Relaxed structures from a DFT study of the reaction Cu(hfac)(vtms)* → Cu(CF3C(O)CC(CF3)O)(vtms)* + H* on Al-terminated θ-CuAl2(001) precovered with 5.5 CH3 per nm²

They can include metastable forms and reference structures, such as a clean host or a free molecule. Learned potentials proposed many of the starting structures, and made any amorphous part.

A slab (Al80C10Cu30H30), relaxed in rev-vdW-DF2 with the first 60 atoms held:
150
Lattice="13.5152 0 0 0 13.5152 0 0 0 27.5" pbc="T T F"
Al 2.275 0.068 6
Al 5.474 0.428 6
Al 13.447 2.275 6
Al 3.131 2.635 6
Al 7.681 2.771 6
Al 10.88 3.131 6
Al 5.338 4.978 6
Al 8.537 5.338 6
Al 13.087 5.474 6
Al 2.771 5.834 6
Al 10.744 7.681 6
Al 0.428 8.041 6
Al 4.978 8.177 6
Al 8.177 8.537 6
Al 2.635 10.384 6
Al 5.834 10.744 6
Al 10.384 10.88 6
Al 0.068 11.24 6
Al 8.041 13.087 6
Al 11.24 13.447 6
Cu 0 0 7.218
Cu 9.461 1.352 7.218
Cu 5.406 2.703 7.218
Cu 1.352 4.055 7.218
Cu 10.812 5.406 7.218
Cu 6.758 6.758 7.218
Cu 2.703 8.109 7.218
Cu 12.164 9.461 7.218
Cu 8.109 10.812 7.218
Cu 4.055 12.164 7.218
Al 3.987 0.924 8.435
Al 7.186 1.284 8.435
Al 11.736 1.419 8.435
Al 1.419 1.779 8.435
Al 9.393 3.627 8.435
Al 12.591 3.987 8.435
Al 3.627 4.122 8.435
Al 6.826 4.482 8.435
Al 1.284 6.33 8.435
Al 4.482 6.69 8.435
Al 9.033 6.826 8.435
Al 12.232 7.186 8.435
Al 6.69 9.033 8.435
Al 9.889 9.393 8.435
Al 0.924 9.529 8.435
Al 4.122 9.889 8.435
Al 12.096 11.736 8.435
Al 1.779 12.096 8.435
Al 6.33 12.232 8.435
Al 9.529 12.591 8.435
Cu 0 0 9.653
Cu 9.461 1.352 9.653
Cu 5.406 2.703 9.653
Cu 1.352 4.055 9.653
Cu 10.812 5.406 9.653
Cu 6.758 6.758 9.653
Cu 2.703 8.109 9.653
Cu 12.164 9.461 9.653
Cu 8.109 10.812 9.653
Cu 4.055 12.164 9.653
Al 5.594 0.384 10.689
Al 3.094 2.6 10.821
Al 7.739 2.83 10.847
Al 5.313 5.011 10.8
Al 13.094 5.488 10.79
Al 0.428 8.061 10.824
Al 4.973 8.215 10.77
Al 2.604 10.371 10.775
Al 5.838 10.732 10.799
Al 10.376 10.873 10.825
Al 0.087 11.226 10.765
Al 11.236 13.437 10.771
Al 2.258 0.067 10.882
Al 13.422 2.279 10.933
Al 10.932 3.108 10.875
Al 8.537 5.335 10.889
Al 2.702 5.862 10.863
Al 10.705 7.696 10.855
Al 8.194 8.536 10.899
Al 8.152 13.04 10.903
Cu 0.023 0.011 12.107
Cu 9.495 1.331 12.128
Cu 5.461 2.803 12.126
Cu 10.838 5.411 12.102
Cu 6.747 6.763 12.13
Cu 2.588 8.123 12.149
Cu 12.169 9.481 12.122
Cu 4.012 12.13 12.097
Cu 1.287 4.07 12.152
Cu 8.161 10.805 12.202
Al 12.462 7.182 12.942
Al 11.954 11.826 12.924
Al 4.198 0.876 12.974
Al 7.126 1.195 12.983
Al 3.587 4.239 12.951
Al 4.424 6.776 13.001
Al 1.668 11.817 12.992
Al 9.457 3.628 13.128
Al 9.046 6.849 13.109
Al 6.528 9.101 13.057
Al 4.023 9.887 13.12
Al 6.275 12.231 13.06
Al 1.451 1.78 13.195
Al 11.63 1.006 13.376
Al 12.729 4.531 13.477
Al 10.117 9.934 13.526
Al 6.194 4.758 13.57
Al 1.525 6.276 13.564
Al 0.799 9.308 13.564
Al 9.288 12.723 13.559
C 9.09 3.414 15.071
C 8.978 7.059 15.082
C 1.865 1.682 15.153
H 8.114 2.953 15.283
C 11.907 1.072 15.353
H 2.764 2.262 15.419
H 9.858 2.703 15.414
H 8.314 6.248 15.416
H 8.527 8.002 15.42
H 2.014 0.642 15.488
C 12.529 4.489 15.467
C 2.039 6.103 15.5
C 10.387 9.854 15.505
C 8.8 12.858 15.504
H 12.589 0.245 15.607
C 6.074 4.614 15.563
H 9.954 6.935 15.572
C 0.606 9.22 15.553
H 12.353 2.001 15.724
H 1.019 2.101 15.721
H 9.183 4.332 15.664
H 8.477 0.359 15.78
H 5.788 3.583 15.83
H 11.623 3.968 15.797
H 2.335 5.072 15.752
H 12.445 5.538 15.797
H 2.881 6.767 15.757
H 10.91 8.932 15.795
H 11.024 10.703 15.797
H 7.98 12.166 15.754
H 10.96 0.91 15.887
H 5.271 5.283 15.907
H 13.496 8.392 15.919
H 0.146 10.165 15.886
H 13.4 4.051 15.974
H 1.596 9.141 16.03
H 6.985 4.863 16.12
H 1.193 6.375 16.149
H 9.45 9.922 16.076
H 9.662 12.592 16.134
